Relaxed structures: amorphous Zn35Sn30In20Si15 oxide

A learned potential made each cell by melting and quenching, and DFT then relaxed it at 0 K.

A cell of the glass, with its volume free (In8O62Si6Sn12Zn14), relaxed in r2SCAN+rVV10:
102
Lattice="10.8955 0 0 0 10.8955 0 0 0 10.8955" pbc="T T T"
In 1.501 5.29 0.008
O 10.277 9.517 0.07
O 3.242 0.882 0.223
Sn 7.373 3.653 0.186
Sn 3.704 9.784 0.187
O 6.743 8.061 0.339
Si 6.956 9.691 0.28
O 5.551 10.455 0.434
Si 1.817 1.669 0.54
Si 0.505 8.432 0.495
In 9.88 0.646 0.788
O 8.403 5.249 0.823
O 9.124 2.582 1.085
O 1.865 3.232 1.073
O 7.989 10.387 1.335
Zn 4.687 4.749 1.542
O 1.115 0.676 1.627
O 2.774 5.651 1.648
Zn 9.825 4.215 1.652
Zn 5.724 7.781 2.03
O 3.954 8.822 1.975
O 6.564 3.367 2.093
O 0.892 8.238 2.076
Zn 7.818 6.104 2.439
O 0.191 5.254 2.547
O 5.845 6.011 2.542
Zn 2.756 7.39 2.516
O 10.143 10.513 2.803
O 9.04 7.676 2.896
O 4.793 0.855 2.96
Sn 1.965 4.174 2.998
Sn 6.588 1.746 3.136
O 3.927 3.832 3.143
O 6.451 9.172 3.259
Sn 8.423 9.619 3.263
Sn 0.939 0.307 3.595
Sn 10.871 7.12 3.641
O 1.88 2.111 3.796
Sn 4.59 9.932 3.79
O 7.971 0.684 4.044
Zn 5.824 4.635 4.057
O 7.965 4.994 4.117
O 2.54 10.172 4.119
O 1.924 6.856 4.192
Zn 3.815 2.216 4.258
O 5.874 2.69 4.74
O 4.33 8.18 4.739
O 1.367 4.408 4.91
O 0.273 8.734 5.022
O 10.786 1.121 5.136
O 8.634 9.468 5.341
O 4.72 5.347 5.43
O 9.755 6.566 5.419
Si 8.241 5.857 5.45
Zn 0.908 2.711 5.615
O 7.175 7.06 5.613
In 2.339 8.567 5.562
O 5.139 10.688 5.575
Zn 2.773 5.437 5.743
Zn 6.792 9.65 5.974
Sn 9.158 0.586 6.062
Sn 5.253 7.019 6.286
O 3.476 2.195 6.395
In 5.512 1.66 6.538
Sn 10.008 8.282 6.652
O 8.257 4.939 6.789
O 7.395 0.454 6.904
O 3.256 7.106 6.915
O 9.183 2.492 7.096
O 5.859 8.692 7.326
O 2.508 9.582 7.422
O 10.06 10.175 7.391
O 1.17 2.534 7.543
O 2.934 4.561 7.469
Si 8.043 3.603 7.645
Si 2.742 2.965 7.66
O 6.55 3.014 7.726
Zn 4.375 10.01 7.725
O 0.576 7.484 7.883
O 5.818 6.177 8.149
O 8.877 7.619 8.306
O 5.176 0.685 8.449
Sn 2.45 7.916 8.636
In 7.256 0.958 8.947
In 10.482 2.674 8.993
In 4.387 4.958 8.989
In 6.835 7.763 8.997
Zn 10.216 6.334 9.077
O 3.432 2.898 9.157
O 8.456 3.797 9.221
Zn 9.592 9.893 9.21
O 4.207 8.784 9.45
O 9.247 0.972 9.591
O 0.105 4.613 9.576
O 7.523 9.797 9.624
O 2.906 6.282 9.735
Zn 4.695 1.774 10.066
O 0.763 1.544 10.252
O 6.53 1.924 10.609
O 1.893 8.928 10.607
O 5.503 4.528 10.702
O 0.147 6.977 10.793

A cell of the glass, with its volume free (In8O62Si6Sn12Zn14), relaxed in r2SCAN+rVV10:
102
Lattice="10.9317 0 0 0 10.9317 0 0 0 10.9317" pbc="T T T"
Sn 4.391 4.704 0.17
Zn 1.296 5.372 0.376
Si 9.864 7.429 0.421
O 6.234 8.232 0.395
O 1.778 9.497 0.357
Zn 3.475 10.502 0.385
Zn 5.895 2.082 0.629
O 6.191 5.455 0.876
In 7.529 9.831 0.938
O 2.385 1.261 0.954
O 9.05 3.744 1.223
O 3.078 5.903 1.319
O 0.093 6.667 1.288
Zn 0.789 0.147 1.443
O 9.15 8.526 1.411
O 6.981 0.881 1.461
O 4.471 3.145 1.598
O 1.218 3.64 1.559
Zn 5.867 7.255 2.07
O 4.181 10.12 2.208
In 7.606 4.801 2.409
O 10.566 1.359 2.518
Sn 2.785 2.608 2.525
Sn 10.493 3.345 2.603
Zn 0.568 7.772 2.772
O 7.586 6.744 2.906
O 6.514 9.135 2.896
Si 3.246 5.927 2.959
O 0.674 9.807 3.088
O 8.787 10.342 3.144
Zn 7.584 1.046 3.246
O 4.78 6.269 3.315
Si 5.303 10.082 3.417
O 3.057 4.399 3.571
O 2.157 6.988 3.64
Sn 8.415 8.415 3.551
O 2.592 1.03 3.703
O 9.319 4.37 3.823
In 2.589 9.84 3.774
O 5.901 0.507 4.076
O 6.722 3.804 4.106
O 10.115 7.452 4.05
Sn 10.368 0.267 4.21
O 0.813 3.065 4.281
O 4.435 9.389 4.615
O 8.744 1.558 4.719
In 4.873 4.463 4.939
O 4.242 2.546 5.35
Sn 8.335 3.478 5.417
O 0.43 5.397 5.504
O 7.927 7.883 5.465
Zn 2.599 1.625 5.576
O 9.654 9.948 5.591
Si 0.54 3.782 5.706
O 2.036 8.862 5.738
O 3.636 6.005 5.755
Sn 9.501 6.612 5.759
O 0.874 0.633 5.861
Sn 1.807 6.844 5.894
In 5.581 1.16 6.085
O 10.15 3.164 6.434
O 8.319 5.223 6.37
Zn 8.385 0.232 6.546
Zn 3.824 9.271 6.515
O 7.241 2.45 6.763
O 10.919 7.509 6.82
O 1.662 3.45 6.876
Zn 6.792 8.366 6.853
In 0.285 9.597 6.895
O 3.647 0.194 6.954
O 6.65 10.442 6.97
O 5.398 4.616 7.154
O 4.921 8.036 7.351
In 0.555 1.736 7.746
Sn 4.305 6.196 7.703
O 9.786 0.44 7.889
O 2.31 6.434 7.886
O 5.123 1.819 8.113
Sn 6.467 3.395 8.441
Si 3.864 0.85 8.477
Zn 1.538 4.775 8.531
O 7.202 8.135 8.736
O 1.172 9.89 8.689
O 2.445 1.531 8.853
Zn 6.26 9.887 8.962
O 7.476 5.047 9.081
O 8.081 2.572 9.53
O 4.842 6.133 9.645
O 4.441 10.705 9.6
Sn 9.24 0.972 9.733
O 10.802 2.355 9.684
O 0.125 5.159 9.727
O 7.737 10.653 9.992
O 2.654 4.223 10.143
In 9.247 4.314 10.055
Sn 6.832 6.717 10.089
O 10.592 8.213 10.124
Si 0.613 9.532 10.149
O 5.457 3.259 10.178
Zn 1.737 2.481 10.488
O 10.552 10.744 10.775
O 8.732 6.387 10.864

A cell of the glass, with its volume free (In8O62Si6Sn12Zn14), relaxed in r2SCAN+rVV10:
102
Lattice="10.9046 0 0 0 10.9046 0 0 0 10.9046" pbc="T T T"
O 8.196 0.437 0.021
O 1.258 3.923 0.198
In 5.194 3.678 0.282
O 2.775 9.386 0.26
O 1.261 1.086 0.478
Zn 10.692 8.249 0.508
O 9.197 4.584 0.566
Sn 3.247 7.319 0.58
O 3.742 5.3 0.758
Zn 5.05 9.801 1.071
O 10.074 9.862 1.201
O 3.853 2.393 1.277
O 5.007 7.832 1.363
O 9.974 1.71 1.676
O 7.732 6.815 1.682
Sn 2.6 3.913 1.78
O 10.699 6.54 1.807
Si 0.67 1.51 1.967
O 6.424 4.209 1.981
O 6.882 9.672 1.979
Sn 8.503 10.854 2.018
In 8.557 3.312 2.064
O 2.055 7.802 2.428
O 3.837 10.317 2.52
O 7.507 1.618 2.569
O 1.352 2.738 2.741
Sn 6.432 7.882 2.801
Si 0.982 6.675 2.936
O 1.827 5.309 3.045
O 0.812 0.311 3.051
Zn 2.006 9.674 3.07
Zn 9.13 6.464 3.22
O 4.128 4.165 3.434
Si 5.762 4.497 3.457
O 9.012 4.576 3.631
O 5.897 6.088 3.901
O 9.061 10.482 3.904
Si 4.527 10.362 3.988
O 7.989 7.803 4.156
O 5.18 0.892 4.277
O 0.117 6.863 4.296
O 5.445 8.998 4.268
Zn 7.056 1.57 4.41
O 6.291 3.481 4.625
Zn 2.949 5.28 4.701
O 0.771 9.407 4.715
Sn 10.713 0.246 4.878
Zn 4.404 2.544 4.897
O 3.284 10.112 5.024
Zn 8.223 9.637 5.446
O 9.644 1.906 5.456
O 2.728 6.975 5.506
In 9.211 3.95 5.566
O 1.387 1.314 5.745
O 2.831 3.567 5.691
In 6.928 6.896 5.723
Sn 0.976 7.889 5.895
O 7.359 0.542 5.995
Zn 4.049 8.465 5.97
O 0.337 4.057 6.15
Si 1.433 2.869 6.262
O 8.105 5.452 6.492
O 9.868 10.414 6.647
O 4.325 1.803 6.838
In 2.904 0.118 6.937
O 5.303 7.305 6.906
O 7.823 8.461 6.926
Zn 5.829 0.594 7.156
Sn 8.852 1.16 7.327
O 10.76 7.075 7.292
O 2.09 8.953 7.262
O 8.234 3.08 7.372
O 4.766 9.92 7.355
O 5.291 4.631 7.627
Zn 0.786 5.393 7.67
O 1.781 2.629 7.869
Sn 3.699 3.434 7.902
Sn 7.207 4.6 8.109
O 2.66 5.156 8.082
Zn 4.095 6.385 8.051
Zn 6.106 8.698 8.111
In 9.204 8.037 8.447
O 7.193 0.798 8.594
O 10.174 1.485 8.868
O 7.449 6.474 8.928
O 2.452 0.082 8.984
O 10.553 4.666 9.024
Zn 0.47 2.936 9.348
Sn 2.087 8.993 9.282
O 3.72 7.659 9.469
O 0.017 9.233 9.468
O 7.317 9.228 9.55
O 4.213 2.652 9.626
Si 7.01 10.793 9.946
O 6.857 4.275 10.13
O 9.564 7.014 10.319
In 10.396 0.17 10.406
O 5.482 0.091 10.538
O 1.361 7.067 10.64
In 3.352 0.944 10.659
Sn 0.036 5.469 10.809
Sn 7.855 5.973 10.84

A cell of the glass, with its volume free (In8O62Si6Sn12Zn14), relaxed in r2SCAN+rVV10:
102
Lattice="10.8485 0 0 0 10.8485 0 0 0 10.8485" pbc="T T T"
O 9.774 8.278 0
Si 8.496 7.257 0.08
Zn 3.066 7.49 0.329
O 7.039 8.009 0.34
O 0.017 0.019 0.366
O 0.034 3.804 0.369
O 3.14 4.362 0.382
Sn 5.2 4.124 0.745
O 8.205 10.596 0.657
O 2.089 9.185 0.786
O 1.163 6.65 0.89
In 8.857 3.975 1.095
O 8.852 6.148 1.193
O 5.173 10.34 1.22
Sn 1.399 4.755 1.406
O 2.793 0.723 1.575
Zn 9.419 0.889 1.634
In 0.177 8.761 1.632
O 6.902 4.476 1.741
Sn 6.926 9.616 1.71
O 4.121 7.719 1.846
In 3.593 9.753 2.413
O 4.798 2.926 2.496
Zn 7.185 6.352 2.548
O 9.267 2.517 2.597
Sn 3.007 2.142 2.901
O 10.08 10.163 2.925
O 2.35 4.035 2.994
O 7.512 8.278 3.015
O 7.203 0.257 3.085
O 10.646 4.718 3.083
O 5.299 5.878 3.208
O 0.039 7.477 3.323
O 1.065 1.716 3.425
Si 4.276 7.119 3.361
O 1.95 9.438 3.646
Si 10.32 6.07 3.916
O 2.793 6.655 3.935
Zn 5.296 4.083 4.054
O 8.697 6.109 4.146
O 4.67 8.51 4.146
Sn 10.292 2.838 4.334
Sn 0.607 10.812 4.287
O 3.957 0.82 4.389
Zn 6.036 1.05 4.356
In 8.422 10.029 4.381
Zn 2.334 4.849 4.837
Sn 1.452 7.877 4.923
O 9.883 0.928 5.143
O 6.429 2.794 5.066
O 0.408 6.064 5.286
O 8.905 3.619 5.544
O 4.069 4.455 5.529
O 6.473 6.759 5.472
Si 8.071 6.897 5.465
O 1.069 3.422 5.566
O 8.627 8.408 5.59
O 0.262 9.341 5.679
O 6.71 10.524 5.685
O 1.812 0.588 5.92
Si 3.46 0.511 5.982
In 5.695 8.68 6.073
Si 7.5 3.161 6.225
Zn 5.196 5.559 6.557
O 3.919 9.92 6.604
O 2.215 7.433 6.664
O 8.779 6.286 6.762
O 3.776 1.806 6.911
Sn 2.038 2.759 7.205
O 6.896 4.419 7.158
O 7.75 2.039 7.408
Zn 0.701 5.797 7.381
In 0.34 10.636 7.392
O 4.748 7.213 7.549
Zn 7.447 10.668 7.487
Zn 9.035 8.213 7.729
O 7.015 8.671 7.834
O 2.272 4.542 7.984
Sn 3.11 8.45 8.114
O 9.327 10.201 8.126
O 0.741 1.695 8.288
O 10.334 4.382 8.264
Sn 8.527 5.102 8.29
O 10.659 7.282 8.251
O 1.638 9.735 8.781
O 6.659 0.378 9.166
In 5.958 7.584 9.326
Sn 7.355 2.216 9.435
Zn 3.407 5.197 9.371
O 8.132 6.723 9.418
O 2.527 6.992 9.433
Zn 10.586 2.884 9.479
O 4.396 9.087 9.581
O 3.122 1.203 9.691
O 7.858 4.11 9.896
Zn 0.542 7.139 9.92
Zn 9.305 10.52 9.994
O 5.173 5.649 10.131
In 4.897 0.344 10.168
O 9.121 1.85 10.279
Sn 1.84 0.045 10.549
O 5.65 2.486 10.505

A cell of the glass, with its volume free (In8O62Si6Sn12Zn14), relaxed in r2SCAN+rVV10:
102
Lattice="10.8202 0 0 0 10.8202 0 0 0 10.8202" pbc="T T T"
O 0.805 4.556 0.211
Sn 6.325 10.689 0.196
O 8.124 6.518 0.275
O 7.786 1.333 0.517
Sn 3.403 8.423 0.695
O 2.709 10.455 0.74
Zn 8.805 8.356 0.757
O 10.165 10.737 0.822
O 1.746 2.005 1.048
O 10.023 2.906 1.205
Sn 4.647 4.971 1.244
Si 0.757 3.352 1.278
O 2.144 6.931 1.309
O 10.359 7.373 1.277
O 7.258 9.294 1.304
Sn 3.776 1.328 1.507
Sn 1.007 0.054 1.872
O 5.411 0.252 1.997
Zn 7.657 5.932 2.019
O 4.74 2.995 2.092
In 9.017 1.438 2.231
Si 0.85 7.417 2.178
O 5.782 6.18 2.361
O 4.136 8.63 2.564
O 1.236 8.972 2.672
O 1.252 3.871 2.756
O 7.69 4.017 2.886
Zn 6.041 9.376 2.872
O 3.557 5.176 3.036
O 2.593 0.441 3.139
O 10.796 1.007 3.286
Zn 6.204 2.757 3.43
O 0.72 6.581 3.547
O 8.697 6.612 3.58
Si 2.538 4.132 3.725
O 7.758 1.497 3.867
Sn 2.909 9.419 4.017
O 8.571 9.883 4.022
O 2.995 2.706 4.292
In 4.941 6.504 4.303
Zn 1.313 1.592 4.475
Sn 8.377 4.833 4.544
O 6.1 8.476 4.633
Si 8.3 0.373 4.948
Si 0.589 5.797 4.942
O 10.259 4.676 5.046
O 3.36 7.716 5.045
In 8.177 8.052 4.953
O 4.318 10.564 4.962
O 1.946 4.874 5.077
O 5.667 2.905 5.302
O 6.84 5.908 5.337
O 1.482 9.434 5.479
O 9.593 0.908 5.801
In 4.08 1.714 5.888
O 4.401 5.334 6.003
O 7.151 0.045 6.083
O 1.951 1.218 6.247
O 0.63 6.746 6.219
O 8.057 3.881 6.332
Sn 5.468 9.614 6.307
Sn 6.071 4.442 6.638
In 10.684 10.17 6.575
Sn 2.179 7.907 6.733
O 9.127 8.714 6.66
Zn 2.772 4.871 6.965
O 5.072 0.515 7.431
O 3.768 8.954 7.543
O 6.335 8.29 7.562
Zn 6.994 1.19 7.744
O 3.416 3.169 7.777
In 9.47 3.616 7.773
O 0.678 3.762 7.768
Sn 1.605 2.073 7.982
O 0.822 8.817 7.965
O 6.147 2.971 8.1
O 2.806 6.458 8.15
Zn 8.052 8.835 8.24
O 5.869 5.573 8.371
O 0.181 0.576 8.508
O 8.577 1.961 8.683
In 4.764 7.323 8.657
Zn 4.092 10.59 8.881
O 2.697 1.051 9.234
O 7.356 10.437 9.253
O 0.274 6.54 9.375
Si 0.27 8.126 9.359
Sn 4.735 3.191 9.452
O 8.799 4.522 9.519
O 9.606 8.833 9.631
Zn 7.155 5.61 9.748
Zn 1.519 10.497 9.723
In 9.295 0.379 9.811
Zn 2.06 5.708 10.028
O 4.798 9.367 10.242
O 1.471 8.715 10.338
Zn 7.903 3.04 10.413
O 4.912 1.414 10.471
O 3.429 4.213 10.58
Zn 9.962 5.647 10.732
O 4.287 6.761 10.693
O 6.125 4.135 10.772

A cell of the glass, with its volume free (In8O62Si6Sn12Zn14), relaxed in r2SCAN+rVV10:
102
Lattice="11.0414 0 0 0 11.0414 0 0 0 11.0414" pbc="T T T"
O 8.167 6.861 0.005
O 5.844 2.421 0.067
O 4.204 7.692 0.152
O 9.879 9.392 0.195
Sn 4.691 0.877 0.464
O 0.442 0.927 0.588
Sn 0.545 8.227 0.571
Si 8.631 8.302 0.582
O 0.458 4.543 0.799
O 1.779 6.608 0.938
Zn 7.479 2.653 1.312
In 10.542 2.751 1.417
Zn 3.895 6.3 1.445
O 7.504 0.56 1.505
Zn 3.447 8.974 1.511
O 5.052 10.14 1.488
O 9.974 7.547 1.685
O 1.648 9.431 1.832
O 7.761 8.683 1.982
Zn 0.721 0.081 2.322
O 3.984 1.508 2.289
O 8.953 3.862 2.256
O 3.434 4.744 2.324
In 1.299 5.297 2.615
O 1.094 3.119 2.741
O 6.36 3.242 2.771
O 4.096 7.656 2.806
Sn 6.693 10.284 2.78
O 10.111 1.129 2.894
Sn 4.418 3.277 3.169
O 8.187 6.225 3.407
Sn 9.104 8.021 3.469
Si 8.997 4.837 3.555
O 10.733 9.553 3.667
Zn 1.524 8.907 3.826
O 1.802 0.763 3.921
O 10.596 5.157 3.944
O 1.387 7.001 3.947
Si 1.455 2.365 4.092
O 5.94 0.542 4.205
O 5.871 8.943 4.23
O 8.21 9.864 4.223
Zn 3.841 0.322 4.319
Si 4.398 8.25 4.266
Sn 9.779 0.109 4.517
O 3.283 9.45 4.501
In 7.059 2.421 4.596
O 2.815 3.175 4.582
O 8.481 3.93 4.855
O 5.262 3.344 5.098
O 0.35 2.399 5.288
O 9.687 7.544 5.28
O 4.297 7.077 5.381
Sn 0.318 6.434 5.544
Zn 6.691 10.248 5.649
O 8.367 1.128 5.67
Zn 9.888 3.503 6.105
O 3.511 1.064 6.152
O 2.1 5.636 6.226
O 10.695 10.918 6.315
Sn 3.879 3.156 6.523
In 1.393 1.07 6.628
Si 3.505 6.364 6.59
O 10.67 5.102 6.845
Zn 9.51 8.412 6.982
O 4.326 5.098 7.245
O 0.329 7.762 7.241
O 8.27 9.823 7.218
O 5.588 10.278 7.2
Sn 9.217 0.62 7.615
O 2.173 2.835 7.556
O 9.842 2.477 7.731
O 3.25 7.508 7.761
Zn 1.287 4.462 7.912
O 5.057 2.337 7.974
O 2.08 10.741 8.101
In 4.147 0.408 8.182
O 8.632 7.109 8.159
Zn 1.676 8.689 8.212
Zn 10.301 6.261 8.464
Sn 6.818 9.803 8.698
O 7.752 0.595 9.038
O 7.82 4.405 9
O 6.006 7.908 9.003
O 10.462 0.179 9.202
In 6.029 3.442 9.356
Zn 9.46 3.4 9.404
O 11.017 4.557 9.417
Sn 7.293 6.343 9.366
In 3.984 6.562 9.45
O 2.306 5.33 9.671
O 5.235 10.606 9.889
Sn 1.281 0.161 9.994
O 5.571 5.382 9.995
O 0.088 6.875 10.178
O 1.597 9.218 10.157
O 3.103 1.03 10.26
Si 0.908 5.462 10.566
O 7.57 9.347 10.633
In 8.916 0.253 10.872
O 9.019 2.367 11.023
Zn 5.694 8.845 10.984
